Relaxed structures from a DFT study of interstitial H near the interface of pseudomorphic Si on Si0.75Ge0.25(001)

They can include metastable forms and reference structures, such as a clean host or a free molecule. Learned potentials proposed many of the starting structures, and made any amorphous part.

A periodic cell (Ge30HSi210, charge -1), relaxed in r2SCAN:
241
Lattice="12.287 0 0 0 12.287 0 0 0 32.6992" pbc="T T T"
Si 7.987 0.604 0.691
Si 11.67 1.871 0.696
Si 3.065 3.061 0.714
Si 6.741 4.326 0.693
Ge 10.438 5.526 0.717
Si 1.845 6.747 0.712
Si 5.519 7.999 0.709
Ge 9.205 9.22 0.717
Ge 0.634 10.405 0.694
Si 4.308 11.672 0.717
Si 6.16 6.165 2.05
Ge 0.012 0.025 2.082
Si 3.691 1.226 2.075
Ge 7.375 2.465 2.077
Si 11.068 3.667 2.099
Si 2.428 4.896 2.056
Si 9.839 7.377 2.114
Si 1.24 8.559 2.102
Si 4.901 9.829 2.082
Si 8.55 11.08 2.082
Si 5.518 1.813 3.447
Si 0.606 4.315 3.445
Ge 4.286 5.548 3.425
Si 7.982 6.772 3.423
Si 6.731 10.449 3.447
Si 1.879 0.615 3.453
Si 9.245 3.058 3.462
Si 11.685 7.968 3.461
Si 3.066 9.22 3.452
Ge 10.401 11.675 3.482
Si 6.141 0.002 4.816
Ge 1.218 2.457 4.845
Ge 8.609 4.923 4.83
Si 0.002 6.134 4.833
Si 3.643 7.387 4.819
Si 7.361 8.595 4.768
Si 11.072 9.799 4.806
Si 2.486 11.075 4.802
Si 9.808 1.255 4.869
Ge 4.912 3.659 4.853
Si 7.958 0.646 6.19
Si 11.639 1.841 6.237
Si 6.766 4.292 6.23
Si 10.475 5.516 6.219
Si 1.836 6.745 6.194
Ge 5.528 7.958 6.173
Ge 9.217 9.164 6.171
Ge 0.622 10.461 6.191
Si 4.298 11.721 6.17
Si 3.055 3.077 6.251
Si 1.217 8.577 7.545
Si 12.282 0.026 7.601
Si 3.684 1.236 7.577
Si 7.367 2.462 7.578
Si 11.057 3.683 7.595
Si 2.449 4.922 7.582
Si 6.135 6.109 7.583
Si 9.81 7.316 7.578
Ge 4.922 9.875 7.561
Ge 8.611 11.076 7.572
Si 1.845 0.633 8.939
Si 5.521 1.871 8.928
Si 9.207 3.058 8.943
Si 4.299 5.497 8.937
Si 7.975 6.711 8.925
Si 0.615 4.304 8.95
Ge 11.659 7.987 8.954
Ge 3.03 9.228 8.953
Si 6.768 10.45 8.952
Si 10.466 11.68 8.971
Ge 6.163 0.026 10.315
Si 9.814 1.221 10.304
Si 1.258 2.473 10.299
Si 4.909 3.68 10.318
Si 8.565 4.888 10.293
Si 0.021 6.129 10.327
Ge 7.377 8.581 10.319
Si 2.395 11.087 10.317
Ge 3.688 7.335 10.351
Si 11.048 9.852 10.352
Si 8.014 0.634 11.714
Ge 11.689 1.807 11.671
Si 3.07 3.085 11.684
Si 6.75 4.294 11.679
Ge 10.412 5.559 11.669
Si 1.82 6.733 11.725
Si 5.545 7.946 11.728
Si 9.217 9.243 11.712
Si 0.606 10.437 11.701
Ge 4.255 11.685 11.698
Si 7.383 2.475 13.048
Si 1.246 8.603 13.046
Si 3.638 1.258 13.064
Ge 11.053 3.685 13.092
Si 2.47 4.908 13.07
Si 6.151 6.112 13.073
Si 9.788 7.406 13.07
Ge 4.91 9.797 13.109
Si 8.594 11.073 13.071
Si 0.008 12.249 13.084
Si 1.849 0.575 14.427
Ge 5.521 1.842 14.438
Si 9.172 3.102 14.449
Si 0.646 4.291 14.425
Si 4.307 5.53 14.433
Si 7.972 6.765 14.44
Ge 11.66 8.021 14.433
Si 10.436 11.666 14.418
Si 3.034 9.184 14.473
Si 6.783 10.448 14.466
Ge 9.805 1.233 15.81
Ge 1.238 2.438 15.813
Si 4.912 3.712 15.818
Si 8.583 4.934 15.812
Ge 0 6.107 15.827
Si 3.678 7.352 15.811
Si 7.368 8.595 15.816
Si 11.016 9.873 15.821
Si 2.441 11.036 15.811
Si 6.131 12.261 15.831
Si 0.564 10.51 17.142
Si 7.95 0.597 17.195
Si 11.658 1.863 17.204
Si 3.105 3.065 17.191
Si 6.751 4.311 17.17
Si 10.404 5.532 17.192
Si 1.877 6.693 17.174
Si 5.516 7.985 17.162
Si 9.203 9.21 17.176
Si 4.282 11.647 17.169
H 2.782 9.138 17.345
Si 1.493 8.699 18.326
Si 12.268 0.021 18.537
Si 3.7 1.212 18.521
Si 7.363 2.462 18.524
Si 11.044 3.702 18.539
Si 2.461 4.884 18.545
Si 6.146 6.153 18.523
Si 9.863 7.393 18.546
Si 4.909 9.82 18.531
Si 8.603 11.053 18.537
Si 11.79 8.027 19.782
Si 1.847 0.613 19.875
Si 5.53 1.841 19.883
Si 9.206 3.069 19.884
Si 0.607 4.307 19.891
Si 4.303 5.535 19.883
Si 7.998 6.769 19.866
Si 3.112 9.23 19.937
Si 6.76 10.439 19.873
Si 10.444 11.666 19.889
Si 9.825 1.224 21.233
Si 1.226 2.456 21.229
Si 4.917 3.69 21.231
Si 8.601 4.924 21.226
Si 12.283 6.183 21.197
Si 7.38 8.602 21.23
Si 11.075 9.798 21.197
Si 6.15 12.283 21.23
Si 3.692 7.37 21.256
Si 2.46 11.068 21.253
Si 7.986 0.612 22.587
Si 11.671 1.841 22.582
Si 3.07 3.076 22.579
Si 6.762 4.302 22.581
Si 10.458 5.537 22.563
Si 1.833 6.755 22.578
Si 5.542 7.983 22.588
Si 9.232 9.217 22.568
Si 0.603 10.444 22.576
Si 4.306 11.685 22.588
Si 3.69 1.238 23.936
Si 7.375 2.458 23.934
Si 11.058 3.692 23.925
Si 2.452 4.918 23.931
Si 6.152 6.142 23.939
Si 9.835 7.372 23.924
Si 1.228 8.604 23.927
Si 4.919 9.832 23.93
Si 8.605 11.052 23.931
Si 12.282 12.285 23.933
Si 1.841 0.617 25.28
Si 5.532 1.849 25.287
Si 9.219 3.072 25.283
Si 0.612 4.3 25.284
Si 4.3 5.53 25.28
Si 7.997 6.756 25.284
Si 11.674 7.987 25.281
Si 3.072 9.218 25.278
Si 6.76 10.444 25.283
Si 10.442 11.674 25.288
Si 6.143 0 26.634
Si 9.828 1.23 26.639
Si 1.228 2.459 26.636
Si 4.915 3.69 26.636
Si 8.604 4.912 26.637
Si -0.001 6.145 26.636
Si 3.686 7.375 26.629
Si 7.377 8.6 26.633
Si 11.059 9.829 26.635
Si 2.458 11.061 26.631
Si 7.983 0.615 27.988
Si 11.674 1.845 27.99
Si 3.073 3.074 27.986
Si 6.757 4.3 27.988
Si 10.444 5.526 27.989
Si 1.845 6.761 27.983
Si 5.531 7.984 27.979
Si 9.216 9.217 27.988
Si 0.617 10.445 27.983
Si 4.298 11.675 27.986
Si 0.004 0 29.337
Si 3.685 1.232 29.341
Si 7.366 2.455 29.342
Si 11.059 3.687 29.348
Si 2.459 4.919 29.336
Si 6.136 6.142 29.337
Si 9.824 7.369 29.335
Si 1.232 8.604 29.337
Si 4.918 9.826 29.329
Si 8.6 11.061 29.341
Si 1.844 0.615 30.693
Si 5.524 1.844 30.701
Si 9.209 3.068 30.693
Si 0.622 4.304 30.692
Si 4.296 5.531 30.697
Si 7.976 6.759 30.684
Si 11.671 7.982 30.678
Si 3.082 9.21 30.687
Si 6.753 10.445 30.688
Si 10.447 11.68 30.686
Si 1.23 2.46 32.046
Si 8.573 4.911 32.03
Si 0.018 6.154 32.037
Si 7.342 8.595 32.034
Si 11.055 9.826 32.013
Si 2.495 11.062 32.031
Si 6.142 12.284 32.049
Si 9.832 1.229 32.051
Si 4.901 3.688 32.055
Si 3.683 7.372 32.057

A periodic cell (Ge30HSi210, charge -1), relaxed in r2SCAN:
241
Lattice="12.287 0 0 0 12.287 0 0 0 32.6992" pbc="T T T"
Si 7.989 0.601 0.687
Si 11.672 1.868 0.691
Si 3.066 3.058 0.71
Si 6.743 4.324 0.689
Ge 10.441 5.524 0.713
Si 1.848 6.745 0.708
Si 5.521 7.996 0.705
Ge 9.207 9.217 0.713
Ge 0.636 10.403 0.689
Si 4.31 11.67 0.713
Si 6.163 6.162 2.046
Ge 0.015 0.023 2.078
Si 3.694 1.224 2.071
Ge 7.379 2.462 2.073
Si 11.071 3.664 2.095
Si 2.43 4.894 2.052
Si 9.842 7.374 2.11
Si 1.243 8.557 2.098
Si 4.904 9.826 2.078
Si 8.553 11.077 2.079
Si 1.882 0.612 3.449
Si 5.521 1.81 3.442
Si 0.61 4.312 3.441
Ge 4.29 5.544 3.421
Si 7.986 6.77 3.419
Si 3.07 9.217 3.448
Si 6.734 10.445 3.443
Si 9.249 3.055 3.458
Si 11.689 7.965 3.457
Ge 10.405 11.672 3.478
Si 6.145 -0.001 4.813
Ge 1.222 2.454 4.841
Ge 4.916 3.656 4.849
Ge 8.613 4.92 4.826
Si 0.006 6.131 4.829
Si 3.648 7.383 4.814
Si 7.365 8.592 4.764
Si 11.076 9.797 4.802
Si 2.49 11.072 4.798
Si 9.812 1.252 4.865
Si 7.963 0.642 6.186
Si 11.643 1.838 6.233
Si 3.061 3.073 6.246
Si 6.771 4.288 6.226
Si 10.48 5.512 6.215
Si 1.842 6.741 6.189
Ge 5.532 7.954 6.17
Ge 9.222 9.162 6.167
Ge 0.627 10.458 6.187
Si 4.302 11.718 6.166
Si 1.223 8.573 7.539
Si 0.001 0.024 7.597
Si 3.69 1.232 7.574
Si 7.372 2.458 7.575
Si 11.061 3.68 7.592
Si 2.455 4.917 7.578
Si 6.139 6.104 7.58
Si 9.816 7.312 7.573
Ge 4.928 9.871 7.557
Ge 8.618 11.073 7.569
Si 1.852 0.629 8.937
Si 5.528 1.866 8.925
Si 9.212 3.054 8.941
Si 0.622 4.298 8.945
Si 4.304 5.491 8.934
Si 7.981 6.707 8.919
Ge 11.666 7.982 8.948
Ge 3.036 9.223 8.948
Si 6.774 10.447 8.948
Si 10.473 11.677 8.967
Ge 6.171 0.022 10.312
Si 9.823 1.217 10.302
Si 1.265 2.469 10.297
Si 4.913 3.674 10.318
Si 8.569 4.885 10.289
Si 0.029 6.124 10.319
Ge 3.695 7.33 10.347
Ge 7.385 8.577 10.312
Si 11.057 9.847 10.346
Si 2.402 11.082 10.313
Si 8.024 0.629 11.71
Ge 11.698 1.803 11.671
Si 3.076 3.076 11.688
Si 6.753 4.293 11.678
Ge 10.422 5.55 11.66
Si 1.827 6.728 11.721
Si 5.552 7.942 11.722
Si 9.226 9.238 11.704
Si 0.614 10.431 11.698
Ge 4.262 11.68 11.694
Si 7.393 2.474 13.04
Si 1.251 8.594 13.045
Si 3.648 1.247 13.069
Ge 11.059 3.681 13.092
Si 2.472 4.902 13.07
Si 6.152 6.113 13.076
Si 9.796 7.396 13.054
Ge 4.928 9.795 13.103
Si 8.606 11.067 13.065
Si 0.012 12.24 13.083
Si 1.849 0.564 14.43
Ge 5.535 1.844 14.43
Si 9.18 3.093 14.446
Si 0.653 4.281 14.428
Si 4.303 5.525 14.441
Si 7.987 6.757 14.427
Ge 11.66 8.016 14.421
Si 10.444 11.656 14.42
Si 3.048 9.186 14.459
Si 6.796 10.453 14.459
Ge 9.815 1.225 15.809
Ge 1.248 2.429 15.822
Si 4.918 3.706 15.821
Si 8.591 4.927 15.806
Ge 0.016 6.114 15.817
Si 3.69 7.359 15.812
Si 7.388 8.592 15.792
Si 11.052 9.866 15.82
Si 2.459 11.031 15.807
Si 6.135 12.265 15.819
Si 5.556 7.968 17.148
Si 7.956 0.591 17.186
Si 11.669 1.834 17.209
Si 3.113 3.067 17.2
Si 6.76 4.302 17.17
Si 10.42 5.512 17.182
Si 1.871 6.735 17.193
Si 9.216 9.211 17.16
Si 0.62 10.441 17.172
Si 4.295 11.644 17.169
Si 3.701 1.205 18.528
Si 7.369 2.451 18.522
Si 11.053 3.683 18.539
Si 2.475 4.902 18.545
Si 6.133 6.134 18.526
Si 9.815 7.367 18.522
Si 1.18 8.564 18.496
Si 4.983 9.815 18.489
Si 8.609 11.047 18.529
Si 0.015 12.275 18.538
H 2.558 10.787 18.693
Si 2.986 9.481 19.677
Si 1.854 0.612 19.884
Si 5.53 1.843 19.88
Si 9.209 3.065 19.881
Si 0.612 4.312 19.882
Si 4.292 5.565 19.904
Si 7.973 6.757 19.873
Si 11.655 7.967 19.873
Si 6.78 10.428 19.879
Si 10.45 11.671 19.874
Si 3.647 7.489 21.135
Si 9.828 1.222 21.23
Si 1.227 2.466 21.219
Si 4.911 3.696 21.22
Si 8.597 4.914 21.226
Si 0.005 6.149 21.237
Si 7.366 8.591 21.241
Si 11.061 9.825 21.226
Si 6.143 12.278 21.224
Si 2.446 11.099 21.286
Si 1.875 6.778 22.547
Si 5.491 7.98 22.549
Si 7.983 0.608 22.578
Si 11.674 1.845 22.576
Si 3.068 3.083 22.574
Si 6.752 4.303 22.578
Si 10.445 5.526 22.577
Si 9.217 9.209 22.578
Si 0.607 10.443 22.6
Si 4.306 11.678 22.602
Si 12.277 0.004 23.936
Si 3.689 1.243 23.931
Si 7.37 2.458 23.926
Si 11.056 3.683 23.931
Si 2.454 4.933 23.915
Si 6.136 6.158 23.916
Si 9.831 7.367 23.932
Si 1.23 8.59 23.927
Si 4.92 9.82 23.926
Si 8.601 11.054 23.931
Si 1.842 0.619 25.277
Si 5.529 1.85 25.283
Si 9.212 3.069 25.281
Si 0.618 4.304 25.273
Si 4.298 5.533 25.271
Si 7.982 6.755 25.275
Si 11.675 7.981 25.281
Si 3.071 9.217 25.274
Si 6.757 10.438 25.28
Si 10.438 11.676 25.288
Si 9.824 1.23 26.64
Si 1.228 2.462 26.63
Si 4.914 3.693 26.629
Si 8.597 4.913 26.631
Si 12.286 6.139 26.634
Si 3.686 7.374 26.625
Si 7.376 8.597 26.631
Si 11.059 9.827 26.631
Si 2.458 11.061 26.626
Si 6.141 12.286 26.628
Si 7.979 0.613 27.986
Si 11.674 1.846 27.986
Si 3.074 3.074 27.981
Si 6.754 4.299 27.985
Si 10.441 5.522 27.983
Si 1.845 6.759 27.98
Si 5.53 7.983 27.976
Si 9.217 9.214 27.984
Si 0.617 10.445 27.979
Si 4.298 11.674 27.982
Si 0.005 0 29.332
Si 3.686 1.232 29.336
Si 7.364 2.454 29.339
Si 11.057 3.685 29.343
Si 2.46 4.918 29.333
Si 6.136 6.141 29.334
Si 9.825 7.366 29.331
Si 1.233 8.603 29.332
Si 4.918 9.825 29.326
Si 8.6 11.059 29.337
Si 1.845 0.614 30.688
Si 5.524 1.843 30.698
Si 9.209 3.066 30.689
Si 0.622 4.303 30.687
Si 4.296 5.529 30.694
Si 7.977 6.757 30.681
Si 11.673 7.98 30.674
Si 3.083 9.209 30.683
Si 6.753 10.443 30.684
Si 10.448 11.678 30.681
Si 9.833 1.227 32.047
Si 1.232 2.458 32.041
Si 8.575 4.91 32.026
Si 0.02 6.152 32.033
Si 7.344 8.593 32.03
Si 11.056 9.824 32.008
Si 2.496 11.06 32.026
Si 6.143 12.282 32.045
Si 4.902 3.686 32.052
Si 3.684 7.371 32.053

A periodic cell (Ge30HSi210, charge -1), relaxed in r2SCAN:
241
Lattice="12.287 0 0 0 12.287 0 0 0 32.6992" pbc="T T T"
Si 7.988 0.605 0.689
Si 11.67 1.872 0.695
Si 3.066 3.061 0.712
Si 6.741 4.327 0.692
Ge 10.438 5.527 0.718
Si 1.845 6.747 0.712
Si 5.519 7.999 0.709
Ge 9.205 9.22 0.716
Ge 0.634 10.406 0.694
Si 4.308 11.673 0.717
Si 6.164 6.166 2.048
Ge 0.016 0.027 2.08
Si 3.695 1.228 2.073
Ge 7.38 2.467 2.075
Si 11.073 3.668 2.096
Si 2.433 4.896 2.053
Si 9.842 7.379 2.112
Si 1.244 8.56 2.101
Si 4.905 9.831 2.081
Si 8.555 11.082 2.079
Si 1.885 0.616 3.45
Si 5.523 1.815 3.443
Si 0.614 4.315 3.439
Ge 4.292 5.549 3.421
Si 7.988 6.775 3.419
Si 3.071 9.222 3.449
Si 6.738 10.452 3.443
Si 9.252 3.059 3.457
Si 11.691 7.969 3.458
Ge 10.408 11.677 3.478
Si 6.151 0.006 4.811
Ge 1.228 2.459 4.84
Ge 4.922 3.662 4.847
Ge 8.619 4.925 4.823
Si 0.014 6.134 4.824
Si 3.653 7.389 4.812
Si 7.372 8.6 4.76
Si 11.082 9.802 4.8
Si 2.496 11.077 4.797
Si 9.818 1.258 4.863
Si 7.971 0.649 6.182
Si 11.649 1.845 6.232
Si 3.067 3.079 6.244
Si 6.778 4.295 6.223
Si 10.49 5.516 6.208
Si 1.847 6.746 6.185
Ge 5.541 7.963 6.161
Ge 9.23 9.167 6.163
Ge 0.634 10.464 6.185
Si 4.309 11.724 6.163
Si 1.231 8.579 7.535
Si 0.008 0.03 7.594
Si 3.699 1.24 7.571
Si 7.384 2.466 7.57
Si 11.069 3.687 7.589
Si 2.462 4.925 7.574
Si 6.152 6.117 7.57
Si 9.831 7.315 7.563
Ge 4.939 9.878 7.552
Ge 8.629 11.081 7.563
Si 1.86 0.639 8.929
Si 5.54 1.876 8.917
Si 9.223 3.061 8.94
Si 0.629 4.308 8.942
Si 4.318 5.506 8.918
Si 8.001 6.708 8.904
Ge 11.675 7.989 8.943
Ge 3.046 9.232 8.94
Si 6.788 10.453 8.939
Si 10.483 11.685 8.965
Ge 6.191 0.031 10.299
Si 9.836 1.225 10.302
Si 1.276 2.479 10.289
Si 4.933 3.694 10.293
Si 8.58 4.892 10.285
Si 0.038 6.134 10.317
Ge 3.707 7.337 10.334
Ge 7.414 8.578 10.289
Si 11.067 9.853 10.341
Si 2.416 11.092 10.3
Si 8.037 0.635 11.711
Ge 11.711 1.813 11.673
Si 3.096 3.11 11.654
Si 6.763 4.3 11.671
Ge 10.43 5.561 11.662
Si 1.838 6.738 11.714
Si 5.587 7.936 11.684
Si 9.239 9.245 11.703
Si 0.628 10.441 11.686
Ge 4.278 11.694 11.674
Si 3.682 1.289 13.024
Si 7.405 2.482 13.039
Si 1.257 8.608 13.033
Ge 4.976 9.795 13.05
Ge 11.069 3.692 13.093
Si 2.478 4.913 13.064
Si 6.162 6.119 13.067
Si 9.797 7.406 13.059
Si 8.626 11.072 13.067
Si 0.025 12.24 13.077
Si 1.882 0.636 14.36
Ge 5.544 1.86 14.428
Si 9.189 3.103 14.444
Si 0.662 4.298 14.43
Si 4.31 5.532 14.429
Si 7.982 6.764 14.433
Ge 11.672 8.019 14.42
Si 3.111 9.154 14.39
Si 10.464 11.668 14.427
Si 6.806 10.454 14.453
Si 2.788 11.139 15.545
Ge 9.829 1.237 15.809
Ge 1.253 2.438 15.82
Si 4.923 3.72 15.815
Si 8.59 4.932 15.806
Ge 0.009 6.122 15.83
Si 3.682 7.356 15.806
Si 7.346 8.59 15.798
Si 10.958 9.831 15.823
Si 6.188 12.283 15.811
H 1.507 10.773 16.477
Si 7.982 0.611 17.199
Si 11.671 1.85 17.206
Si 3.111 3.087 17.188
Si 6.759 4.315 17.17
Si 10.411 5.513 17.191
Si 1.867 6.761 17.194
Si 5.51 7.984 17.156
Si 9.162 9.195 17.179
Si 4.373 11.689 17.164
Si 0.251 10.344 17.446
Si 3.685 1.226 18.522
Si 7.361 2.463 18.527
Si 11.04 3.684 18.547
Si 2.458 4.912 18.543
Si 6.132 6.151 18.526
Si 9.813 7.363 18.531
Si 4.898 9.82 18.518
Si 8.581 11.048 18.539
Si 12.223 0.037 18.608
Si 1.203 8.549 18.59
Si 1.84 0.615 19.885
Si 5.521 1.841 19.883
Si 9.195 3.067 19.894
Si 0.604 4.3 19.886
Si 4.296 5.533 19.889
Si 7.971 6.757 19.885
Si 11.641 7.958 19.911
Si 3.062 9.224 19.884
Si 6.734 10.44 19.885
Si 10.393 11.674 19.925
Si 1.213 2.456 21.236
Si 4.901 3.684 21.236
Si 8.583 4.911 21.24
Si 3.672 7.375 21.235
Si 7.356 8.6 21.238
Si 11.039 9.821 21.247
Si 2.443 11.06 21.24
Si 6.126 12.285 21.236
Si 9.786 1.233 21.27
Si 12.262 6.123 21.262
Si 7.953 0.615 22.611
Si 11.653 1.84 22.591
Si 3.056 3.073 22.587
Si 6.742 4.296 22.593
Si 10.42 5.515 22.606
Si 1.828 6.758 22.591
Si 5.513 7.987 22.59
Si 9.198 9.212 22.598
Si 0.596 10.442 22.592
Si 4.286 11.674 22.589
Si 3.67 1.231 23.94
Si 11.039 3.675 23.948
Si 2.445 4.914 23.939
Si 6.128 6.142 23.94
Si 9.814 7.366 23.944
Si 1.215 8.601 23.941
Si 4.902 9.83 23.94
Si 8.584 11.056 23.947
Si 12.271 12.285 23.939
Si 7.348 2.457 23.953
Si 1.828 0.617 25.289
Si 5.507 1.844 25.299
Si 9.199 3.062 25.297
Si 0.601 4.3 25.29
Si 4.287 5.528 25.291
Si 7.973 6.752 25.292
Si 11.659 7.985 25.29
Si 3.059 9.217 25.289
Si 6.742 10.441 25.295
Si 10.431 11.672 25.293
Si 1.218 2.46 26.643
Si 4.899 3.686 26.646
Si 8.587 4.908 26.644
Si 12.275 6.143 26.643
Si 3.675 7.373 26.637
Si 7.362 8.597 26.643
Si 11.048 9.829 26.643
Si 2.446 11.061 26.639
Si 6.128 12.285 26.644
Si 9.817 1.224 26.651
Si 7.972 0.611 27.995
Si 11.664 1.846 27.997
Si 3.06 3.074 27.996
Si 6.744 4.296 27.995
Si 10.432 5.524 27.992
Si 1.834 6.76 27.99
Si 5.519 7.982 27.988
Si 9.205 9.215 27.993
Si 0.607 10.445 27.99
Si 4.287 11.673 27.995
Si 12.285 0.001 29.341
Si 3.678 1.232 29.347
Si 7.359 2.453 29.347
Si 2.451 4.92 29.343
Si 6.128 6.14 29.342
Si 9.818 7.368 29.338
Si 1.225 8.604 29.341
Si 4.909 9.825 29.336
Si 8.592 11.059 29.345
Si 11.051 3.687 29.35
Si 1.84 0.615 30.698
Si 5.519 1.843 30.705
Si 9.204 3.068 30.695
Si 0.615 4.305 30.695
Si 4.29 5.531 30.702
Si 7.971 6.758 30.686
Si 11.666 7.982 30.68
Si 3.076 9.21 30.692
Si 6.747 10.444 30.692
Si 10.442 11.68 30.688
Si 1.229 2.461 32.047
Si 8.572 4.912 32.031
Si 0.016 6.155 32.039
Si 7.34 8.594 32.035
Si 11.053 9.826 32.013
Si 2.493 11.062 32.033
Si 9.831 1.23 32.051
Si 4.9 3.687 32.056
Si 3.681 7.372 32.059
Si 6.14 12.284 32.051
